Relaxed structures from a DFT study of HfCp2Me2 adsorbed on hydroxylated anatase TiO2(001), with 4.7 terminal OH per nm²

They can include metastable forms and reference structures, such as a clean host or a free molecule. Learned potentials proposed many of the starting structures, and made any amorphous part.

A slab (C12H28HfO78Ti36), relaxed in r2SCAN+rVV10 with the first 63 atoms held:
155
Lattice="11.3252 0 0 0 11.3252 0 0 0 33" pbc="T T F"
H 8.209 0.358 5
H 1.219 0.565 5.51
H 5.074 3.08 5.616
O 7.602 0.597 5.709
H 11.316 2.146 5.725
O 0.296 0.587 5.818
O 3.492 0.589 5.821
H 3.692 1.567 5.768
H 7.426 2.144 5.76
O 11.254 3.138 5.788
O 4.137 3.077 5.883
O 7.269 3.125 5.881
O 0.017 5.879 6.621
O 3.733 5.895 6.627
O 7.56 5.909 6.598
O 11.28 9.149 6.622
O 3.805 9.166 6.598
O 7.571 9.197 6.658
Ti 11.31 4.165 7.205
Ti 3.755 10.856 7.22
Ti 7.536 10.867 7.233
Ti 3.772 4.221 7.28
Ti 7.527 4.213 7.252
Ti 11.322 10.812 7.269
Ti -0.001 7.499 7.414
Ti 3.772 7.538 7.405
Ti 7.549 7.511 7.417
O 9.453 11.131 7.65
O 5.666 11.151 7.643
O 1.909 3.917 7.657
O 9.411 4.004 7.693
O 5.644 4.198 7.778
O 5.663 7.532 7.775
O 9.434 7.519 7.785
O 1.884 7.566 7.78
O 1.871 10.9 7.752
O 3.765 3.738 9.233
O 7.541 3.722 9.218
O 11.323 3.737 9.187
O 7.551 11.246 9.197
O 11.315 11.25 9.237
O 3.781 11.277 9.204
O 3.774 7.502 9.328
O 7.546 7.479 9.333
O 11.324 7.494 9.337
Ti 1.874 3.714 9.639
Ti 9.431 3.734 9.633
Ti 5.655 11.305 9.639
Ti 9.438 11.298 9.65
Ti 5.659 3.75 9.663
Ti 1.887 7.501 9.727
Ti 5.658 7.518 9.728
Ti 9.437 7.51 9.728
Ti 1.89 11.271 9.658
O 1.877 1.839 10.058
O 5.665 1.846 10.059
O 9.434 1.844 10.06
O 1.883 5.615 10.093
O 5.657 5.631 10.125
O 9.435 5.617 10.103
O 1.894 9.389 10.119
O 5.66 9.404 10.093
O 9.427 9.398 10.096
O 5.652 11.286 11.605
O 9.441 11.296 11.639
O 1.879 3.722 11.671
O 5.668 3.723 11.694
O 9.423 3.726 11.677
O 1.889 7.509 11.676
O 5.659 7.518 11.699
O 9.428 7.509 11.687
O 1.882 11.292 11.655
Ti 1.892 9.411 12.037
Ti 5.659 9.409 12.03
Ti 9.425 9.415 12.027
Ti 5.656 1.829 12.083
Ti 1.887 1.857 12.108
Ti 9.432 1.868 12.097
Ti 1.882 5.605 12.098
Ti 5.668 5.588 12.124
Ti 9.428 5.601 12.124
O 3.773 9.419 12.437
O 7.544 9.41 12.427
O 11.322 9.386 12.418
O 3.769 1.842 12.529
O 7.552 1.816 12.512
O 11.314 1.832 12.546
O 3.778 5.622 12.532
O 11.322 5.595 12.537
O 7.539 5.622 12.573
O 5.669 1.428 13.979
O 1.893 5.979 14.007
O 1.881 9.415 13.993
O 9.435 9.426 13.976
O 5.661 9.467 13.984
O 1.889 1.679 14.074
O 9.412 1.715 14.091
O 5.633 5.776 14.118
O 9.449 5.855 14.064
Ti 11.32 9.401 14.322
Ti 3.776 9.425 14.357
Ti 7.544 9.4 14.353
Ti 3.786 1.408 14.511
Ti 7.542 1.389 14.483
Ti 11.319 1.446 14.519
Ti 0.005 6.066 14.505
Ti 3.776 6.086 14.488
Ti 7.556 6.049 14.563
O 3.796 7.767 15.109
O 7.534 7.768 15.123
O 11.305 7.777 15.115
O 7.598 11.053 15.141
O 11.313 11.093 15.08
O 3.728 11.05 15.171
O 4.054 2.484 15.897
O 7.184 2.506 15.9
O 0.182 5.034 15.935
O 3.455 4.974 15.93
O 0.003 2.459 16.045
H 3.853 3.463 15.973
O 7.623 5.051 16.003
H 0.068 4.051 16.071
H 7.555 4.061 16.063
H 6.245 2.505 16.163
H 2.534 4.999 16.24
H 9.499 10.089 16.823
H 0.106 1.981 16.896
H 1.36 7.934 17.025
H 0.375 0.214 17.341
H 10.195 7.533 17.33
H 2.604 10.282 17.458
C 9.424 9.574 17.77
C 9.799 8.241 18.041
C 1.688 8.316 17.979
C 2.354 9.543 18.206
C 0.293 0.414 18.416
H 10.734 1.03 18.611
H 1.195 0.935 18.748
C 8.95 10.152 18.974
H 8.603 11.167 19.093
C 1.541 7.664 19.231
Hf 0.085 9.677 19.322
H 1.081 6.7 19.39
C 9.572 7.999 19.418
C 2.605 9.654 19.59
H 9.754 7.069 19.935
C 9.033 9.177 19.988
H 3.067 10.496 20.084
C 2.114 8.491 20.223
H 8.755 9.311 21.021
H 2.145 8.286 21.282
C 0.026 10.328 21.463
H 10.548 11.059 21.608
H 0.968 10.804 21.756
H 11.17 9.518 22.178

A slab (C12H28HfO78Ti36), relaxed in r2SCAN+rVV10 with the first 63 atoms held:
155
Lattice="11.3252 0 0 0 11.3252 0 0 0 33" pbc="T T F"
H 8.209 0.358 5
H 1.219 0.565 5.51
H 5.074 3.08 5.616
O 7.602 0.597 5.709
H 11.316 2.146 5.725
O 0.296 0.587 5.818
O 3.492 0.589 5.821
H 3.692 1.567 5.768
H 7.426 2.144 5.76
O 11.254 3.138 5.788
O 4.137 3.077 5.883
O 7.269 3.125 5.881
O 0.017 5.879 6.621
O 3.733 5.895 6.627
O 7.56 5.909 6.598
O 11.28 9.149 6.622
O 3.805 9.166 6.598
O 7.571 9.197 6.658
Ti 11.31 4.165 7.205
Ti 3.755 10.856 7.22
Ti 7.536 10.867 7.233
Ti 3.772 4.221 7.28
Ti 7.527 4.213 7.252
Ti 11.322 10.812 7.269
Ti -0.001 7.499 7.414
Ti 3.772 7.538 7.405
Ti 7.549 7.511 7.417
O 9.453 11.131 7.65
O 5.666 11.151 7.643
O 1.909 3.917 7.657
O 9.411 4.004 7.693
O 5.644 4.198 7.778
O 5.663 7.532 7.775
O 9.434 7.519 7.785
O 1.884 7.566 7.78
O 1.871 10.9 7.752
O 3.765 3.738 9.233
O 7.541 3.722 9.218
O 11.323 3.737 9.187
O 7.551 11.246 9.197
O 11.315 11.25 9.237
O 3.781 11.277 9.204
O 3.774 7.502 9.328
O 7.546 7.479 9.333
O 11.324 7.494 9.337
Ti 1.874 3.714 9.639
Ti 9.431 3.734 9.633
Ti 5.655 11.305 9.639
Ti 9.438 11.298 9.65
Ti 5.659 3.75 9.663
Ti 1.887 7.501 9.727
Ti 5.658 7.518 9.728
Ti 9.437 7.51 9.728
Ti 1.89 11.271 9.658
O 1.877 1.839 10.058
O 5.665 1.846 10.059
O 9.434 1.844 10.06
O 1.883 5.615 10.093
O 5.657 5.631 10.125
O 9.435 5.617 10.103
O 1.894 9.389 10.119
O 5.66 9.404 10.093
O 9.427 9.398 10.096
O 5.652 11.287 11.606
O 9.439 11.296 11.639
O 1.877 3.721 11.672
O 5.665 3.723 11.693
O 9.425 3.726 11.677
O 1.887 7.509 11.678
O 5.66 7.518 11.699
O 9.429 7.51 11.686
O 1.88 11.292 11.653
Ti 1.89 9.41 12.037
Ti 5.659 9.41 12.029
Ti 9.426 9.415 12.027
Ti 5.652 1.83 12.083
Ti 1.885 1.855 12.109
Ti 9.431 1.868 12.096
Ti 1.882 5.604 12.1
Ti 5.667 5.588 12.124
Ti 9.429 5.602 12.124
O 3.773 9.42 12.434
O 7.545 9.41 12.427
O 11.321 9.389 12.42
O 3.766 1.841 12.53
O 7.55 1.818 12.51
O 11.312 1.828 12.548
O 3.778 5.622 12.53
O 11.321 5.596 12.537
O 7.539 5.62 12.572
O 5.666 1.437 13.98
O 1.893 5.966 14.011
O 1.881 9.422 13.992
O 9.435 9.42 13.979
O 5.661 9.469 13.982
O 1.885 1.669 14.074
O 9.411 1.717 14.091
O 5.634 5.774 14.115
O 9.448 5.867 14.062
Ti 11.319 9.403 14.325
Ti 3.778 9.427 14.354
Ti 7.544 9.401 14.35
Ti 3.783 1.406 14.514
Ti 7.539 1.394 14.478
Ti 11.316 1.441 14.52
Ti 0.005 6.07 14.506
Ti 3.777 6.084 14.488
Ti 7.555 6.049 14.56
O 3.798 7.766 15.1
O 7.528 7.769 15.122
O 11.315 7.78 15.119
O 7.595 11.057 15.131
O 11.307 11.091 15.091
O 3.73 11.048 15.173
O 4.042 2.482 15.9
O 7.191 2.505 15.903
O 0.16 5.04 15.938
O 3.48 4.979 15.941
O 0.005 2.467 16.038
H 3.852 3.463 15.975
O 7.626 5.052 16
H 0.059 4.053 16.063
H 7.559 4.061 16.061
H 6.256 2.5 16.177
H 2.575 5.028 16.29
H 1.833 9.332 16.715
H 0.171 2.009 16.888
H 9.793 8.289 16.896
H 9.214 10.902 17.189
H 0.619 0.289 17.372
H 0.611 7.101 17.577
C 1.834 8.954 17.727
C 9.514 8.786 17.812
C 9.195 10.154 17.968
C 1.192 7.782 18.18
C 0.4 0.456 18.433
H 10.859 1.115 18.545
C 2.475 9.566 18.832
H 3.048 10.48 18.8
H 1.276 0.923 18.892
C 9.386 8.162 19.08
H 9.55 7.115 19.286
Hf 11.319 9.715 19.261
C 8.877 10.376 19.326
C 1.412 7.683 19.574
H 8.629 0.003 19.77
C 2.22 8.777 19.971
C 8.983 9.146 20.011
H 1.037 6.904 20.221
H 2.561 8.978 20.974
H 8.818 8.992 21.065
C 0.08 10.278 21.427
H 1.019 10.802 21.64
H 10.584 10.948 21.698
H 0.035 9.424 22.112

A slab (C12H28HfO78Ti36), relaxed in r2SCAN+rVV10 with the first 63 atoms held:
155
Lattice="11.3252 0 0 0 11.3252 0 0 0 33" pbc="T T F"
H 8.209 0.358 5
H 1.219 0.565 5.51
H 5.074 3.08 5.616
O 7.602 0.597 5.709
H 11.316 2.146 5.725
O 0.296 0.587 5.818
O 3.492 0.589 5.821
H 3.692 1.567 5.768
H 7.426 2.144 5.76
O 11.254 3.138 5.788
O 4.137 3.077 5.883
O 7.269 3.125 5.881
O 0.017 5.879 6.621
O 3.733 5.895 6.627
O 7.56 5.909 6.598
O 11.28 9.149 6.622
O 3.805 9.166 6.598
O 7.571 9.197 6.658
Ti 11.31 4.165 7.205
Ti 3.755 10.856 7.22
Ti 7.536 10.867 7.233
Ti 3.772 4.221 7.28
Ti 7.527 4.213 7.252
Ti 11.322 10.812 7.269
Ti -0.001 7.499 7.414
Ti 3.772 7.538 7.405
Ti 7.549 7.511 7.417
O 9.453 11.131 7.65
O 5.666 11.151 7.643
O 1.909 3.917 7.657
O 9.411 4.004 7.693
O 5.644 4.198 7.778
O 5.663 7.532 7.775
O 9.434 7.519 7.785
O 1.884 7.566 7.78
O 1.871 10.9 7.752
O 3.765 3.738 9.233
O 7.541 3.722 9.218
O 11.323 3.737 9.187
O 7.551 11.246 9.197
O 11.315 11.25 9.237
O 3.781 11.277 9.204
O 3.774 7.502 9.328
O 7.546 7.479 9.333
O 11.324 7.494 9.337
Ti 1.874 3.714 9.639
Ti 9.431 3.734 9.633
Ti 5.655 11.305 9.639
Ti 9.438 11.298 9.65
Ti 5.659 3.75 9.663
Ti 1.887 7.501 9.727
Ti 5.658 7.518 9.728
Ti 9.437 7.51 9.728
Ti 1.89 11.271 9.658
O 1.877 1.839 10.058
O 5.665 1.846 10.059
O 9.434 1.844 10.06
O 1.883 5.615 10.093
O 5.657 5.631 10.125
O 9.435 5.617 10.103
O 1.894 9.389 10.119
O 5.66 9.404 10.093
O 9.427 9.398 10.096
O 5.65 11.286 11.605
O 9.44 11.296 11.638
O 1.878 3.722 11.672
O 5.667 3.723 11.693
O 9.424 3.726 11.677
O 1.887 7.51 11.676
O 5.659 7.518 11.699
O 9.428 7.51 11.687
O 1.882 11.293 11.655
Ti 1.89 9.412 12.038
Ti 5.657 9.409 12.03
Ti 9.425 9.415 12.027
Ti 5.655 1.829 12.082
Ti 1.887 1.857 12.108
Ti 9.431 1.867 12.096
Ti 1.881 5.606 12.099
Ti 5.667 5.588 12.125
Ti 9.429 5.601 12.124
O 3.772 9.416 12.438
O 7.543 9.412 12.427
O 11.32 9.388 12.421
O 3.768 1.844 12.53
O 7.551 1.816 12.509
O 11.314 1.831 12.547
O 3.777 5.621 12.531
O 11.321 5.597 12.538
O 7.539 5.621 12.574
O 5.669 1.428 13.978
O 1.892 5.985 14.006
O 1.879 9.422 13.994
O 9.434 9.425 13.977
O 5.66 9.468 13.984
O 1.888 1.68 14.075
O 9.41 1.708 14.087
O 5.633 5.778 14.117
O 9.45 5.864 14.065
Ti 11.317 9.407 14.326
Ti 3.775 9.426 14.359
Ti 7.542 9.401 14.351
Ti 3.787 1.408 14.513
Ti 7.542 1.388 14.48
Ti 11.321 1.447 14.518
Ti 0.005 6.076 14.506
Ti 3.774 6.086 14.487
Ti 7.555 6.05 14.562
O 3.798 7.766 15.108
O 7.534 7.77 15.125
O 11.306 7.786 15.124
O 7.597 11.052 15.143
O 11.308 11.097 15.09
O 3.729 11.051 15.17
O 4.058 2.483 15.899
O 7.189 2.504 15.898
O 0.184 5.045 15.936
O 3.454 4.971 15.927
O 11.318 2.478 16.03
H 3.857 3.463 15.972
O 7.625 5.051 16.001
H 0.066 4.061 16.062
H 7.559 4.061 16.06
H 6.251 2.504 16.163
H 2.535 4.998 16.241
H 1.823 9.775 16.786
H 0.003 2.009 16.894
H 9.782 8.185 17.016
H 0.036 0.275 17.365
H 8.893 10.696 17.405
H 0.812 7.366 17.451
C 1.855 9.307 17.761
C 9.501 8.627 17.961
C 1.321 8.049 18.113
C 9.02 9.939 18.166
C 0.031 0.501 18.438
H 0.95 1.034 18.698
H 10.482 1.11 18.684
C 2.426 9.886 18.921
H 2.906 10.851 18.972
C 9.526 7.971 19.219
Hf 11.257 9.752 19.331
H 9.831 6.95 19.391
C 1.543 7.859 19.498
C 8.758 10.099 19.544
C 2.241 8.989 19.991
H 8.418 11.005 20.023
H 1.247 6.995 20.075
C 9.06 8.882 20.194
H 2.556 9.142 21.01
H 8.978 8.693 21.253
C 0.054 10.368 21.48
H 0.941 10.99 21.64
H 10.503 10.955 21.774
H 0.126 9.531 22.184

A slab (C12H28HfO78Ti36), relaxed in r2SCAN+rVV10 with the first 63 atoms held:
155
Lattice="11.3252 0 0 0 11.3252 0 0 0 33" pbc="T T F"
H 8.209 0.358 5
H 1.219 0.565 5.51
H 5.074 3.08 5.616
O 7.602 0.597 5.709
H 11.316 2.146 5.725
O 0.296 0.587 5.818
O 3.492 0.589 5.821
H 3.692 1.567 5.768
H 7.426 2.144 5.76
O 11.254 3.138 5.788
O 4.137 3.077 5.883
O 7.269 3.125 5.881
O 0.017 5.879 6.621
O 3.733 5.895 6.627
O 7.56 5.909 6.598
O 11.28 9.149 6.622
O 3.805 9.166 6.598
O 7.571 9.197 6.658
Ti 11.31 4.165 7.205
Ti 3.755 10.856 7.22
Ti 7.536 10.867 7.233
Ti 3.772 4.221 7.28
Ti 7.527 4.213 7.252
Ti 11.322 10.812 7.269
Ti -0.001 7.499 7.414
Ti 3.772 7.538 7.405
Ti 7.549 7.511 7.417
O 9.453 11.131 7.65
O 5.666 11.151 7.643
O 1.909 3.917 7.657
O 9.411 4.004 7.693
O 5.644 4.198 7.778
O 5.663 7.532 7.775
O 9.434 7.519 7.785
O 1.884 7.566 7.78
O 1.871 10.9 7.752
O 3.765 3.738 9.233
O 7.541 3.722 9.218
O 11.323 3.737 9.187
O 7.551 11.246 9.197
O 11.315 11.25 9.237
O 3.781 11.277 9.204
O 3.774 7.502 9.328
O 7.546 7.479 9.333
O 11.324 7.494 9.337
Ti 1.874 3.714 9.639
Ti 9.431 3.734 9.633
Ti 5.655 11.305 9.639
Ti 9.438 11.298 9.65
Ti 5.659 3.75 9.663
Ti 1.887 7.501 9.727
Ti 5.658 7.518 9.728
Ti 9.437 7.51 9.728
Ti 1.89 11.271 9.658
O 1.877 1.839 10.058
O 5.665 1.846 10.059
O 9.434 1.844 10.06
O 1.883 5.615 10.093
O 5.657 5.631 10.125
O 9.435 5.617 10.103
O 1.894 9.389 10.119
O 5.66 9.404 10.093
O 9.427 9.398 10.096
O 5.652 11.286 11.605
O 9.441 11.296 11.639
O 1.879 3.722 11.671
O 5.668 3.723 11.694
O 9.423 3.726 11.677
O 1.889 7.51 11.675
O 5.659 7.518 11.699
O 9.428 7.51 11.687
O 1.883 11.292 11.655
Ti 1.892 9.411 12.037
Ti 5.659 9.409 12.03
Ti 9.425 9.416 12.027
Ti 5.656 1.829 12.082
Ti 1.887 1.857 12.108
Ti 9.431 1.868 12.097
Ti 1.882 5.606 12.098
Ti 5.668 5.588 12.125
Ti 9.428 5.601 12.124
O 3.773 9.418 12.437
O 7.544 9.41 12.427
O 11.322 9.386 12.418
O 3.769 1.843 12.529
O 7.552 1.816 12.512
O 11.314 1.832 12.546
O 3.778 5.621 12.532
O 11.321 5.595 12.537
O 7.539 5.622 12.574
O 5.669 1.426 13.978
O 1.892 5.985 14.006
O 1.881 9.416 13.993
O 9.435 9.427 13.976
O 5.661 9.468 13.985
O 1.889 1.679 14.074
O 9.412 1.716 14.091
O 5.633 5.777 14.118
O 9.449 5.858 14.064
Ti 11.32 9.403 14.322
Ti 3.776 9.426 14.358
Ti 7.544 9.401 14.353
Ti 3.787 1.408 14.511
Ti 7.542 1.389 14.483
Ti 11.319 1.447 14.518
Ti 0.005 6.07 14.504
Ti 3.775 6.086 14.488
Ti 7.556 6.05 14.563
O 3.796 7.767 15.11
O 7.534 7.769 15.124
O 11.305 7.78 15.117
O 7.599 11.053 15.142
O 11.313 11.095 15.08
O 3.728 11.05 15.172
O 4.056 2.484 15.896
O 7.182 2.506 15.898
O 0.186 5.037 15.934
O 3.45 4.972 15.927
O 0.005 2.465 16.041
H 3.853 3.463 15.972
O 7.623 5.051 16.003
H 0.07 4.055 16.067
H 7.555 4.061 16.063
H 6.243 2.506 16.161
H 2.527 4.993 16.231
H 9.514 10.078 16.827
H 0.112 1.99 16.893
H 1.389 7.981 17.029
H 0.393 0.228 17.341
H 10.222 7.532 17.366
H 2.634 10.323 17.491
C 9.441 9.575 17.781
C 1.712 8.355 17.989
C 9.822 8.246 18.069
C 2.378 9.579 18.231
C 0.305 0.436 18.413
H 10.744 1.05 18.602
H 1.204 0.96 18.747
C 8.964 10.165 18.977
H 8.611 11.18 19.082
C 1.558 7.691 19.234
Hf 0.102 9.705 19.333
H 1.096 6.727 19.381
C 9.596 8.021 19.449
C 2.621 9.678 19.618
H 9.782 7.099 19.978
C 9.051 9.204 20.004
H 3.079 10.514 20.122
C 2.124 8.509 20.237
H 8.772 9.35 21.035
H 2.148 8.295 21.294
C 0.044 10.375 21.469
H 10.567 11.11 21.605
H 0.986 10.851 21.756
H 11.185 9.572 22.192

A slab (C12H28HfO78Ti36), relaxed in r2SCAN+rVV10 with the first 63 atoms held:
155
Lattice="11.3252 0 0 0 11.3252 0 0 0 33" pbc="T T F"
H 8.209 0.358 5
H 1.219 0.565 5.51
H 5.074 3.08 5.616
O 7.602 0.597 5.709
H 11.316 2.146 5.725
O 0.296 0.587 5.818
O 3.492 0.589 5.821
H 3.692 1.567 5.768
H 7.426 2.144 5.76
O 11.254 3.138 5.788
O 4.137 3.077 5.883
O 7.269 3.125 5.881
O 0.017 5.879 6.621
O 3.733 5.895 6.627
O 7.56 5.909 6.598
O 11.28 9.149 6.622
O 3.805 9.166 6.598
O 7.571 9.197 6.658
Ti 11.31 4.165 7.205
Ti 3.755 10.856 7.22
Ti 7.536 10.867 7.233
Ti 3.772 4.221 7.28
Ti 7.527 4.213 7.252
Ti 11.322 10.812 7.269
Ti -0.001 7.499 7.414
Ti 3.772 7.538 7.405
Ti 7.549 7.511 7.417
O 9.453 11.131 7.65
O 5.666 11.151 7.643
O 1.909 3.917 7.657
O 9.411 4.004 7.693
O 5.644 4.198 7.778
O 5.663 7.532 7.775
O 9.434 7.519 7.785
O 1.884 7.566 7.78
O 1.871 10.9 7.752
O 3.765 3.738 9.233
O 7.541 3.722 9.218
O 11.323 3.737 9.187
O 7.551 11.246 9.197
O 11.315 11.25 9.237
O 3.781 11.277 9.204
O 3.774 7.502 9.328
O 7.546 7.479 9.333
O 11.324 7.494 9.337
Ti 1.874 3.714 9.639
Ti 9.431 3.734 9.633
Ti 5.655 11.305 9.639
Ti 9.438 11.298 9.65
Ti 5.659 3.75 9.663
Ti 1.887 7.501 9.727
Ti 5.658 7.518 9.728
Ti 9.437 7.51 9.728
Ti 1.89 11.271 9.658
O 1.877 1.839 10.058
O 5.665 1.846 10.059
O 9.434 1.844 10.06
O 1.883 5.615 10.093
O 5.657 5.631 10.125
O 9.435 5.617 10.103
O 1.894 9.389 10.119
O 5.66 9.404 10.093
O 9.427 9.398 10.096
O 5.649 11.289 11.609
O 9.439 11.295 11.638
O 1.869 3.718 11.672
O 5.661 3.72 11.694
O 9.437 3.723 11.681
O 1.899 7.506 11.684
O 5.653 7.52 11.695
O 9.417 7.514 11.676
O 1.877 11.291 11.652
Ti 1.881 9.408 12.039
Ti 5.655 9.411 12.03
Ti 9.426 9.415 12.028
Ti 5.652 1.833 12.084
Ti 1.881 1.853 12.104
Ti 9.435 1.867 12.096
Ti 1.891 5.6 12.109
Ti 5.661 5.592 12.124
Ti 9.424 5.608 12.116
O 3.768 9.422 12.436
O 7.54 9.412 12.428
O 11.317 9.371 12.427
O 3.762 1.839 12.535
O 7.555 1.812 12.512
O 11.313 1.805 12.55
O -0.001 5.608 12.532
O 3.777 5.602 12.546
O 7.537 5.599 12.561
O 5.668 1.461 13.986
O 1.898 5.934 14.038
O 9.434 5.975 14.022
O 1.876 9.445 13.991
O 9.431 9.416 13.977
O 5.654 9.461 13.985
O 1.877 1.677 14.081
O 9.418 1.707 14.1
O 5.645 5.851 14.091
Ti 11.313 9.4 14.345
Ti 3.768 9.441 14.353
Ti 7.542 9.41 14.351
Ti 0.003 1.42 14.522
Ti 3.783 1.421 14.514
Ti 7.546 1.394 14.476
Ti 3.776 6.103 14.516
Ti 7.553 6.086 14.54
Ti 11.321 6.099 14.483
O 3.765 7.782 15.126
O 7.585 11.061 15.141
O 11.287 11.081 15.115
O 0.01 7.798 15.163
O 7.523 7.793 15.152
O 3.74 11.061 15.168
O 11.315 5.006 15.847
O 4.024 2.503 15.896
O 7.216 2.525 15.898
H 0.04 4.008 15.945
O 0.021 2.474 16.03
H 3.891 3.495 15.974
H 7.574 4.073 16.016
O 3.698 5.034 16
O 7.656 5.065 15.97
H 6.282 2.522 16.171
H 10.834 2.299 16.834
H 3.109 5.238 16.756
H 9.532 6.182 17.41
H 1.422 5.485 17.505
H 0.362 7.713 17.831
H 9.988 3.874 17.87
C 9.828 6.621 18.35
C 1.846 5.388 18.51
H 2.427 4.463 18.587
C 10.966 7.42 18.578
H 2.511 6.238 18.703
H 11.021 2.738 18.808
C 10.315 3.577 18.87
H 9.43 3.211 19.4
C 9.151 6.461 19.582
H 8.249 5.886 19.732
Hf 0.044 5.301 19.867
C 11.003 7.75 19.956
H 0.428 8.354 20.446
H 2.034 2.924 20.634
C 9.867 7.168 20.572
C 1.46 3.652 21.186
H 2.86 5.376 21.329
H 10.844 2.617 21.493
C 1.894 4.948 21.549
C 0.132 3.493 21.632
H 9.605 7.243 21.616
C 0.83 5.596 22.211
C 11.057 4.697 22.254
H 0.845 6.6 22.606
H 10.094 4.891 22.701
